Relaxed crystal structures

TiWO5 (C2/m), relaxed in r2SCAN:
{"group": "C2/m", "cell": {"a": 12.483, "b": 3.764, "c": 7.745, "beta": 90.53}, "sites": [["W", "4i", 0.1459, 0, 0.2767], ["Ti", "4i", 0.8498, 0, 0.2124], ["O", "4i", 0.0022, 0, 0.2526], ["O", "4i", 0.3094, 0, 0.2459], ["O", "4i", 0.6758, 0, 0.2506], ["O", "4i", 0.1514, 0, 0.5021], ["O", "4i", 0.148, 0, 0.0086]]}

Ti2WO7 (C2/m), relaxed in r2SCAN:
{"group": "C2/m", "cell": {"a": 20.351, "b": 3.755, "c": 11.562, "beta": 120.9}, "sites": [["W", "2a", 0, 0, 0], ["W", "4i", 0.1833, 0, 0.0019], ["Ti", "4i", 0.1188, 0, 0.3753], ["Ti", "4i", 0.9259, 0, 0.382], ["Ti", "4i", 0.2986, 0, 0.3779], ["O", "2b", 0, 0.5, 0], ["O", "4i", 0.7098, 0, 0.004], ["O", "4i", 0.6294, 0, 0.4193], ["O", "4i", 0.3994, 0, 0.3695], ["O", "4i", 0.8259, 0, 0.4093], ["O", "4i", 0.0998, 0, 0.0167], ["O", "4i", 0.0469, 0, 0.1871], ["O", "4i", 0.87, 0, 0.18], ["O", "4i", 0.2481, 0, 0.1862], ["O", "4i", 0.2067, 0, 0.3709], ["O", "4i", 0.0237, 0, 0.4178]]}

Ti2WO7 (C2/m), relaxed in r2SCAN:
{"group": "C2/m", "cell": {"a": 19.764, "b": 3.777, "c": 11.695, "beta": 119.52}, "sites": [["W", "2a", 0, 0, 0], ["Ti", "4i", 0.1877, 0, -0.0079], ["W", "4i", 0.1122, 0, 0.3732], ["Ti", "4i", 0.9216, 0, 0.3631], ["Ti", "4i", 0.2957, 0, 0.3538], ["O", "2b", 0, 0.5, 0], ["O", "4i", 0.7092, 0, 0.001], ["O", "4i", 0.618, 0, 0.4001], ["O", "4i", 0.4009, 0, 0.3765], ["O", "4i", 0.8257, 0, 0.4117], ["O", "4i", 0.0948, 0, 0.0078], ["O", "4i", 0.0521, 0, 0.1974], ["O", "4i", 0.8762, 0, 0.1918], ["O", "4i", 0.2421, 0, 0.1895], ["O", "4i", 0.2072, 0, 0.3889], ["O", "4i", 0.0275, 0, 0.416]]}

TiVO4 (C2/m), relaxed in r2SCAN:
{"group": "C2/m", "cell": {"a": 12.161, "b": 3.729, "c": 6.458, "beta": 107.02}, "sites": [["V", "4i", 0.1972, 0, 0.2804], ["Ti", "4i", 0.1009, 0, 0.6974], ["O", "4i", 0.1336, 0, 0.0142], ["O", "4i", 0.2623, 0, 0.6461], ["O", "4i", 0.0575, 0, 0.3718], ["O", "4i", 0.3591, 0, 0.2858]]}

Rb2La2Ti3O10 (P21/c), relaxed in r2SCAN:
{"group": "P2_1/c", "cell": {"a": 15.586, "b": 5.511, "c": 5.498, "beta": 100.3}, "sites": [["Rb", "4e", 0.4153, 0.0109, 0.7069], ["La", "4e", 0.1402, 1.0057, 0.5645], ["Ti", "2a", 0, 0, 0], ["Ti", "4e", 0.2734, -0.0008, 0.1343], ["O", "4e", 0.1235, 0.0347, 0.0655], ["O", "4e", 0.9909, 0.1966, 0.2991], ["O", "4e", 0.2537, 0.2561, 0.3689], ["O", "4e", 0.2421, 0.7537, 0.3726], ["O", "4e", 0.3867, 0.9842, 0.1928]]}

Cs2La2Ti3O10 (P21/c), relaxed in r2SCAN:
{"group": "P2_1/c", "cell": {"a": 16.483, "b": 5.537, "c": 5.521, "beta": 99.78}, "sites": [["Cs", "4e", 0.4091, 0.0132, 0.7039], ["La", "4e", 0.1319, 1.0059, 0.5594], ["Ti", "2a", 0, 0, 0], ["Ti", "4e", 0.256, -0.0006, 0.1249], ["O", "4e", 0.1162, 0.0401, 0.0624], ["O", "4e", 0.9899, 0.1998, 0.2954], ["O", "4e", 0.2395, 0.2559, 0.3617], ["O", "4e", 0.226, 0.7529, 0.3633], ["O", "4e", 0.3629, 0.9795, 0.1807]]}

Cs2CaLa2Ti4O13 (Cmc21), relaxed in r2SCAN:
{"group": "Cmc2_1", "cell": {"a": 40.128, "b": 5.511, "c": 5.523}, "sites": [["Cs", "8b", 0.2132, 0.7348, 0], ["La", "8b", 0.1006, 0.7454, 1.0012], ["Ca", "4a", 0, 0.7456, 0.052], ["Ti", "8b", 0.0471, 0.7548, 0.5238], ["Ti", "8b", 0.1511, 0.7501, 0.4993], ["O", "4a", 0, 0.8233, 0.4749], ["O", "8b", 0.0406, 0.4527, 0.2908], ["O", "8b", 0.0534, 0.0437, 0.7019], ["O", "8b", 0.0937, 0.6992, 0.5009], ["O", "8b", 0.1449, 0.506, 0.2428], ["O", "8b", 0.1385, -0.0039, 0.7523], ["O", "8b", 0.1944, 0.7736, 0.4999]]}

Rb2Y2Ti3O10 (P21/c), relaxed in r2SCAN:
{"group": "P2_1/c", "cell": {"a": 15.648, "b": 5.359, "c": 5.449, "beta": 100.59}, "sites": [["Rb", "4e", 0.4172, 0.0237, 0.7087], ["Y", "4e", 0.1372, -0.0121, 0.5183], ["Ti", "2a", 0, 0, 0], ["Ti", "4e", 0.2683, 0.0049, 0.1307], ["O", "4e", 0.1174, 0.1041, 0.0947], ["O", "4e", 0.968, 0.2041, 0.2777], ["O", "4e", 0.2594, 0.2039, 0.4296], ["O", "4e", 0.2255, 0.7172, 0.3351], ["O", "4e", 0.3806, 0.9636, 0.1869]]}

CsRbY2Ti3O10 (P-1), relaxed in r2SCAN:
{"group": "P-1", "cell": {"a": 16.335, "b": 5.361, "c": 5.458, "alpha": 90.03, "beta": 100.26, "gamma": 90.21}, "sites": [["Cs", "2i", 0.4173, 0.0314, 0.706], ["Rb", "2i", 0.3978, 0.4823, 0.1992], ["Y", "2i", 0.1314, 0.9886, 0.5158], ["Y", "2i", 0.1305, 0.5137, 0.0148], ["Ti", "1a", 0, 0, 0], ["Ti", "1g", 0, 0.5, 0.5], ["Ti", "2i", 0.256, 0.0076, 0.1245], ["Ti", "2i", 0.256, 0.4968, 0.6251], ["O", "2i", 0.1124, 0.105, 0.0936], ["O", "2i", 0.1124, 0.3968, 0.5916], ["O", "2i", 0.9694, 0.204, 0.2781], ["O", "2i", 0.97, 0.2958, 0.7788], ["O", "2i", 0.2491, 0.2042, 0.4272], ["O", "2i", 0.2478, 0.3001, 0.9266], ["O", "2i", 0.2151, 0.7178, 0.3306], ["O", "2i", 0.2147, 0.7848, 0.8313], ["O", "2i", 0.3633, 0.9659, 0.1762], ["O", "2i", 0.3632, 0.5429, 0.6798]]}

CsRb3Y4Ti6O20 (P1), relaxed in r2SCAN:
{"group": "P1", "cell": {"a": 15.963, "b": 5.366, "c": 5.455, "alpha": 90.01, "beta": 100.43, "gamma": 90.02}, "sites": [["Cs", "1a", 0.426, 0.0276, 0.7102], ["Rb", "1a", 0.4099, 0.4781, 0.2033], ["Rb", "1a", 0.5921, 0.9771, 0.2962], ["Rb", "1a", 0.5926, 0.5229, 0.796], ["Y", "1a", 0.1348, 0.9872, 0.5171], ["Y", "1a", 0.1346, 0.5109, 0.0176], ["Y", "1a", 0.8659, 0.0106, 0.4835], ["Y", "1a", 0.8661, 0.4866, 0.9848], ["Ti", "1a", 0.0015, -0.0127, -0.0012], ["Ti", "1a", -0.0014, 0.4877, 0.5025], ["Ti", "1a", 0.2628, 0.0051, 0.1272], ["Ti", "1a", 0.2624, 0.495, 0.6272], ["Ti", "1a", 0.7384, 0.9942, 0.8731], ["Ti", "1a", 0.7372, 0.5046, 0.3724], ["O", "1a", 0.1146, 0.1067, 0.0949], ["O", "1a", 0.115, 0.3979, 0.5928], ["O", "1a", 0.8847, 0.898, 0.9069], ["O", "1a", 0.8851, 0.6064, 0.4052], ["O", "1a", 0.9684, 0.2064, 0.2793], ["O", "1a", 0.9684, 0.2991, 0.7771], ["O", "1a", 0.0312, 0.7997, 0.7218], ["O", "1a", 0.031, 0.7058, 0.2195], ["O", "1a", 0.2545, 0.2041, 0.427], ["O", "1a", 0.2541, 0.2968, 0.9275], ["O", "1a", 0.7459, 0.7957, 0.572], ["O", "1a", 0.7459, 0.7023, 0.0724], ["O", "1a", 0.2204, 0.7177, 0.3326], ["O", "1a", 0.2202, 0.7829, 0.8336], ["O", "1a", 0.7791, 0.2833, 0.667], ["O", "1a", 0.7793, 0.2165, 0.1679], ["O", "1a", 0.3725, 0.962, 0.1809], ["O", "1a", 0.3721, 0.5391, 0.6819], ["O", "1a", 0.6285, 0.0362, 0.8178], ["O", "1a", 0.6269, 0.4642, 0.3166]]}

Rb2Lu2Ti3O10 (P21/c), relaxed in r2SCAN:
{"group": "P2_1/c", "cell": {"a": 15.714, "b": 5.287, "c": 5.422, "beta": 100.53}, "sites": [["Rb", "4e", 0.4178, 0.0233, 0.7084], ["Lu", "4e", 0.1362, -0.0185, 0.5102], ["Ti", "2a", 0, 0, 0], ["Ti", "4e", 0.2663, 0.0073, 0.1315], ["O", "4e", 0.1151, 0.1201, 0.1036], ["O", "4e", 0.9634, 0.2033, 0.2748], ["O", "4e", 0.2586, 0.1906, 0.4437], ["O", "4e", 0.2221, 0.7095, 0.3303], ["O", "4e", 0.3782, 0.9642, 0.1847]]}

Rb2Lu2Ti3O10 (Pbca), relaxed in r2SCAN:
{"group": "Pbca", "cell": {"a": 30.886, "b": 5.287, "c": 5.423}, "sites": [["Rb", "8c", 0.2089, 0.0234, 0.4874], ["Lu", "8c", 0.0681, 0.9816, 0.4379], ["Ti", "4a", 0, 0, 0], ["Ti", "8c", 0.1332, 0.0072, 0.9904], ["O", "8c", 0.0576, 0.1202, 0.0427], ["O", "8c", 0.9817, 0.2033, 0.2942], ["O", "8c", 0.1293, 0.1908, 0.3065], ["O", "8c", 0.1111, 0.7095, 0.2125], ["O", "8c", 0.1891, 0.9641, 0.9844]]}

Rb2Lu2Ti3O10 (Pc), relaxed in r2SCAN:
{"group": "Pc", "cell": {"a": 15.529, "b": 5.341, "c": 5.453, "beta": 99.18}, "sites": [["Rb", "2a", 0.4178, 0.2802, 0.709], ["Rb", "2a", 0.5827, 0.2278, 0.2832], ["Lu", "2a", 0.1412, 0.2611, 0.6214], ["Lu", "2a", 0.8609, 0.2668, 0.4656], ["Ti", "2a", -0.008, 0.2375, -0.0096], ["Ti", "2a", 0.2644, 0.2472, 0.1396], ["Ti", "2a", 0.7306, 0.2422, 0.8521], ["O", "2a", 0.1115, 0.3535, 0.0117], ["O", "2a", 0.8772, 0.1353, 0.8639], ["O", "2a", 0.9579, 0.4475, 0.2314], ["O", "2a", 0.0204, 0.0662, 0.6546], ["O", "2a", 0.256, 0.536, 0.3415], ["O", "2a", 0.7371, 1.0577, 0.5377], ["O", "2a", 0.2196, 0.03, 0.3901], ["O", "2a", 0.7734, 0.5409, 0.6475], ["O", "2a", 0.3764, 0.205, 0.1925], ["O", "2a", 0.6173, 0.2847, 0.8031]]}
